Relaxed crystal structures

BaNiSi (P4/nmm), relaxed in r2SCAN+rVV10:
{"group": "P4/nmm", "origin": 2, "cell": {"a": 4.012, "c": 9.881}, "sites": [["Ba", "2c", 0.25, 0.25, 0.7139], ["Ni", "2a", 0.75, 0.25, 0], ["Si", "2c", 0.25, 0.25, 0.1081]]}

BaFeSi (P4/nmm), no spin, relaxed in r2SCAN+rVV10:
{"group": "P4/nmm", "origin": 2, "cell": {"a": 4.071, "c": 9.741}, "sites": [["Ba", "2c", 0.25, 0.25, 0.7215], ["Fe", "2a", 0.75, 0.25, 0], ["Si", "2c", 0.25, 0.25, 0.097]]}

CaNiSi (P4/nmm), relaxed in r2SCAN+rVV10:
{"group": "P4/nmm", "origin": 2, "cell": {"a": 4.064, "c": 6.599}, "sites": [["Ca", "2c", 0.25, 0.25, 0.674], ["Ni", "2a", 0.75, 0.25, 0], ["Si", "2c", 0.25, 0.25, 0.172]]}

ThTiSi (P4/nmm), relaxed in r2SCAN+rVV10:
{"group": "P4/nmm", "origin": 2, "cell": {"a": 4.039, "c": 7.97}, "sites": [["Th", "2c", 0.25, 0.25, 0.6479], ["Ti", "2a", 0.75, 0.25, 0], ["Si", "2c", 0.25, 0.25, 0.2219]]}

ZrMnSi (P4/nmm), relaxed in r2SCAN+rVV10:
{"group": "P4/nmm", "origin": 2, "cell": {"a": 3.726, "c": 6.816}, "sites": [["Zr", "2c", 0.25, 0.25, 0.6551], ["Mn", "2a", 0.75, 0.25, 0], ["Si", "2c", 0.25, 0.25, 0.2364]]}

UTiSi (P4/nmm), relaxed in r2SCAN+rVV10:
{"group": "P4/nmm", "origin": 2, "cell": {"a": 3.951, "c": 7.684}, "sites": [["U", "2c", 0.25, 0.25, 0.6384], ["Ti", "2a", 0.75, 0.25, 0], ["Si", "2c", 0.25, 0.25, 0.2311]]}
